Relaxed crystal structures

LaTiSi (I4/mmm), relaxed in PBE:
{"group": "I4/mmm", "cell": {"a": 4.103, "c": 16.489}, "sites": [["La", "4e", 0, 0, 0.3283], ["Ti", "4c", 0, 0.5, 0], ["Si", "4e", 0, 0, 0.1076]]}

CaLaSi (I4/mmm), relaxed in r2SCAN:
{"group": "I4/mmm", "cell": {"a": 4.579, "c": 16.641}, "sites": [["La", "4e", 0, 0, 0.3223], ["Ca", "4c", 0, 0.5, 0], ["Si", "4e", 0, 0, 0.1356]]}

Zr2Si (I4/mmm), relaxed in r2SCAN:
{"group": "I4/mmm", "cell": {"a": 3.911, "c": 15.294}, "sites": [["Zr", "4e", 0, 0, 0.3197], ["Zr", "4c", 0, 0.5, 0], ["Si", "4e", 0, 0, 0.1383]]}

Ca3SiO (I4/mmm), no spin, relaxed in r2SCAN:
{"group": "I4/mmm", "cell": {"a": 9.401, "c": 9.388}, "sites": [["Ca", "8h", 0.2642, 0.2642, 0], ["Ca", "16n", 0, 0.2504, 0.2356], ["Si", "2a", 0, 0, 0], ["Si", "2b", 0, 0, 0.5], ["Si", "4c", 0, 0.5, 0], ["O", "8f", 0.25, 0.25, 0.25]]}

ZrTi2AlSi (I4/mmm), relaxed in r2SCAN:
{"group": "I4/mmm", "cell": {"a": 3.861, "c": 22.953}, "sites": [["Zr", "4e", 0, 0, 0.2957], ["Ti", "8g", 0, 0.5, 0.0916], ["Al", "2a", 0, 0, 0], ["Al", "2b", 0, 0, 0.5], ["Si", "4e", 0, 0, 0.1737]]}

KRu2Si2 (I4/mmm), relaxed in PBE:
{"group": "I4/mmm", "cell": {"a": 4.261, "c": 11.689}, "sites": [["K", "2a", 0, 0, 0], ["Ru", "4d", 0, 0.5, 0.25], ["Si", "4e", 0, 0, 0.3328]]}

LiRu2Si (Fm-3m), relaxed in PBE:
{"group": "Fm-3m", "cell": {"a": 5.803}, "sites": [["Li", "4a", 0, 0, 0], ["Ru", "8c", 0.25, 0.25, 0.25], ["Si", "4b", 0.5, 0.5, 0.5]]}

Li3Ru4Rh2Si3 (I4/mmm), relaxed in r2SCAN:
{"group": "I4/mmm", "cell": {"a": 4.065, "c": 17.333}, "sites": [["Li", "2b", 0, 0, 0.5], ["Li", "4e", 0, 0, 0.1689], ["Ru", "8g", 0, 0.5, 0.0827], ["Rh", "4d", 0, 0.5, 0.25], ["Si", "2a", 0, 0, 0], ["Si", "4e", 0, 0, 0.3346]]}

Li3Ru5Si2 (I4/mmm), relaxed in r2SCAN:
{"group": "I4/mmm", "cell": {"a": 4.043, "c": 29.964}, "sites": [["Li", "2a", 0, 0, 0], ["Li", "2b", 0, 0, 0.5], ["Li", "4e", 0, 0, 0.2017], ["Li", "4e", 0, 0, 0.3948], ["Si", "4e", 0, 0, 0.1072], ["Si", "4e", 0, 0, 0.2985], ["Ru", "8g", 0, 0.5, 0.0558], ["Ru", "8g", 0, 0.5, 0.1532], ["Ru", "4d", 0, 0.5, 0.25]]}

Li3Mg2Ru10Si5 (I4/mmm), relaxed in r2SCAN:
{"group": "I4/mmm", "cell": {"a": 4.13, "c": 29.195}, "sites": [["Li", "2b", 0, 0, 0.5], ["Li", "4e", 0, 0, 0.2989], ["Mg", "4e", 0, 0, 0.1006], ["Si", "2a", 0, 0, 0], ["Si", "4e", 0, 0, 0.2018], ["Si", "4e", 0, 0, 0.3992], ["Ru", "8g", 0, 0.5, 0.0485], ["Ru", "8g", 0, 0.5, 0.1527], ["Ru", "4d", 0, 0.5, 0.25]]}

Li5Ru4Rh6Si5 (I4/mmm), relaxed in r2SCAN:
{"group": "I4/mmm", "cell": {"a": 4.061, "c": 28.846}, "sites": [["Li", "2b", 0, 0, 0.5], ["Li", "4e", 0, 0, 0.1013], ["Li", "4e", 0, 0, 0.3], ["Si", "2a", 0, 0, 0], ["Si", "4e", 0, 0, 0.2002], ["Si", "4e", 0, 0, 0.4005], ["Ru", "8g", 0, 0.5, 0.0496], ["Rh", "8g", 0, 0.5, 0.1503], ["Rh", "4d", 0, 0.5, 0.25]]}

Li5Ru4Rh6Si5 (I4/mmm), relaxed in PBE:
{"group": "I4/mmm", "cell": {"a": 4.095, "c": 29.052}, "sites": [["Li", "2b", 0, 0, 0.5], ["Li", "4e", 0, 0, 0.0987], ["Li", "4e", 0, 0, 0.2986], ["Si", "2a", 0, 0, 0], ["Si", "4e", 0, 0, 0.1988], ["Si", "4e", 0, 0, 0.399], ["Rh", "8g", 0, 0.5, 0.0498], ["Ru", "8g", 0, 0.5, 0.1501], ["Rh", "4d", 0, 0.5, 0.25]]}

Li5Ru6Rh4Si5 (I4/mmm), relaxed in r2SCAN:
{"group": "I4/mmm", "cell": {"a": 4.066, "c": 28.842}, "sites": [["Li", "2b", 0, 0, 0.5], ["Li", "4e", 0, 0, 0.0988], ["Li", "4e", 0, 0, 0.2998], ["Si", "2a", 0, 0, 0], ["Si", "4e", 0, 0, 0.1996], ["Si", "4e", 0, 0, 0.3991], ["Rh", "8g", 0, 0.5, 0.0498], ["Ru", "8g", 0, 0.5, 0.1504], ["Ru", "4d", 0, 0.5, 0.25]]}
